Relaxed structures: CdSe0.375Te0.625/Zn0.1875Cd0.8125Se0.25Te0.75 on Cd0.5625Mg0.4375Te(001)

Each layer is strained to the substrate's lattice, and an alloy is one quasirandom cell.

Bulk CdSe0.375Te0.625, strained in its (001) plane (CdSe0.375Te0.625), relaxed in r2SCAN+rVV10:
{"group": "Pm", "cell": {"a": 9.185, "b": 9.185, "c": 12.367, "beta": 90.0}, "sites": [["Cd", "1a", 0.2512, 0, 0.3124], ["Cd", "1a", 0.2615, 0, 0.8175], ["Cd", "1a", 0.7387, 0, 0.821], ["Cd", "1a", 0.7497, 0, 0.3257], ["Cd", "1b", 0.2502, 0.5, 0.8081], ["Cd", "1b", 0.2607, 0.5, 0.3044], ["Cd", "1b", 0.7383, 0.5, 0.317], ["Cd", "1b", 0.7494, 0.5, 0.8124], ["Cd", "2c", 0.0006, 0.2385, 0.5545], ["Cd", "2c", 0.0117, 0.2494, 0.0747], ["Cd", "2c", 0.4888, 0.2389, 0.0659], ["Cd", "2c", 0.499, 0.2494, 0.5459], ["Se", "1a", 0.0046, 0, 0.4313], ["Se", "1a", 0.4958, 0, 0.4323], ["Se", "1a", 0.4969, 0, 0.9428], ["Se", "1b", 0.4949, 0.5, 0.433], ["Se", "2c", 0.2543, 0.2464, 0.194], ["Te", "1a", 0.0032, 0, 0.942], ["Te", "1b", 0.0031, 0.5, 0.9427], ["Te", "1b", 0.0039, 0.5, 0.4323], ["Te", "1b", 0.4966, 0.5, 0.9432], ["Te", "2c", 0.2537, 0.2459, 0.682], ["Te", "2c", 0.7461, 0.2461, 0.6827], ["Te", "2c", 0.7464, 0.2461, 0.1913]]}

Bulk Zn0.1875Cd0.8125Se0.25Te0.75, strained in its (001) plane (13 Cd, 4 Se, 12 Te and 3 Zn atoms), relaxed in r2SCAN+rVV10:
32
Lattice="9.1853 0 0 0 9.1853 0 0 0 12.2178" pbc="T T T"
Cd 9.174 4.495 0.704
Zn 0.084 0.09 0.792
Cd 4.517 0.09 0.823
Cd 4.617 4.497 0.75
Se 2.164 0.053 2.164
Te 7.011 9.142 2.238
Te 2.275 4.546 2.315
Te 6.926 4.664 2.384
Cd 2.236 7.029 3.686
Cd 2.142 2.154 3.813
Zn 6.948 6.96 3.762
Cd 7.021 2.253 3.878
Te 4.678 6.924 5.174
Te 4.567 2.278 5.26
Te 9.099 7.009 5.331
Se 0.009 2.168 5.42
Zn 9.159 0.092 6.785
Cd 9.175 4.512 6.771
Cd 4.603 4.614 6.828
Cd 4.606 9.177 6.868
Te 2.171 0.047 8.297
Te 7.007 0.059 8.339
Te 2.274 4.534 8.423
Te 6.911 4.534 8.466
Cd 2.249 6.924 9.889
Cd 6.948 6.938 9.938
Cd 2.263 2.239 10.098
Cd 6.923 2.232 10.137
Se 4.585 2.266 11.489
Te 4.579 6.914 11.473
Se 0.012 2.151 11.599
Te 0.029 7.009 11.591

A superlattice of the two layers (43 Cd, 17 Se, 31 Te and 5 Zn atoms), relaxed in r2SCAN:
96
Lattice="9.1853 0 0 0 9.1853 0 0 0 36.9197" pbc="T T T"
Cd 4.477 4.613 0.742
Cd 0.095 0.047 0.821
Cd 0.112 4.563 0.778
Cd 4.498 9.183 0.842
Te 6.888 0.027 2.348
Se 2.308 4.591 2.321
Te 6.874 4.573 2.278
Se 2.296 0.013 2.357
Cd 2.307 2.31 3.8
Cd 2.354 6.885 3.755
Cd 6.812 6.872 3.896
Cd 6.881 2.321 3.971
Se 0.041 2.304 5.3
Se 4.549 2.304 5.307
Se 4.548 6.889 5.312
Te 0.03 6.885 5.377
Cd 4.581 0.007 6.733
Cd 4.58 4.593 6.736
Cd 0.005 0.126 6.861
Cd 0.007 4.47 6.867
Te 2.336 0.04 8.448
Te 2.336 4.555 8.443
Te 6.846 4.557 8.447
Te 6.846 0.038 8.451
Cd 2.299 6.886 10.021
Cd 2.402 2.303 10.135
Cd 6.881 6.887 10.067
Cd 6.78 2.301 10.172
Te 0.023 2.303 11.681
Se 4.567 2.315 11.696
Te 0.025 6.877 11.694
Te 4.564 6.869 11.706
Cd 4.488 0.105 13.2
Cd 0.109 0.005 13.324
Cd 4.506 4.485 13.274
Cd 0.099 4.582 13.356
Se 2.343 0.037 14.795
Te 6.848 0.03 14.761
Se 2.327 4.538 14.848
Te 6.871 4.545 14.865
Cd 2.411 6.897 16.179
Cd 2.29 2.265 16.326
Cd 6.765 6.923 16.38
Cd 6.908 2.236 16.497
Se 4.553 2.281 17.81
Se 4.525 6.895 17.817
Te 0.058 7.006 17.757
Se 0.05 2.143 17.855
Cd 0.008 4.515 19.142
Zn 0.1 0.044 19.243
Cd 4.496 0.01 19.244
Cd 4.594 4.574 19.217
Se 2.166 0.028 20.638
Te 7.003 9.116 20.671
Te 2.265 4.562 20.798
Te 6.93 4.681 20.824
Cd 2.237 7.028 22.197
Zn 6.958 6.958 22.24
Cd 2.153 2.151 22.279
Cd 7.01 2.247 22.31
Te 4.575 2.279 23.745
Te 4.691 6.926 23.672
Te 9.095 7.007 23.834
Se -0.001 2.162 23.882
Zn 9.159 0.097 25.285
Cd 9.176 4.496 25.277
Cd 4.609 4.613 25.333
Cd 4.607 9.183 25.373
Te 2.167 0.049 26.816
Te 7.011 0.062 26.851
Te 2.277 4.536 26.945
Te 6.915 4.533 26.984
Cd 2.241 6.928 28.43
Cd 6.952 6.943 28.461
Cd 2.26 2.238 28.635
Cd 6.927 2.229 28.663
Se 4.593 2.257 30.029
Te 4.587 6.93 30.012
Te 0.017 7.014 30.145
Se 0.003 2.152 30.155
Cd 4.636 4.499 31.496
Cd 9.152 4.498 31.496
Zn 0.076 0.09 31.584
Cd 4.542 0.096 31.615
Se 2.169 0.067 32.945
Te 2.293 4.548 33.054
Te 7.019 9.155 33.091
Te 6.903 4.657 33.195
Cd 2.269 7.022 34.441
Cd 2.14 2.182 34.592
Zn 6.922 6.944 34.599
Cd 7.027 2.275 34.757
Te 4.644 6.942 36.022
Te 4.528 2.263 36.117
Te 9.143 6.921 36.091
Se 0.059 2.283 36.252
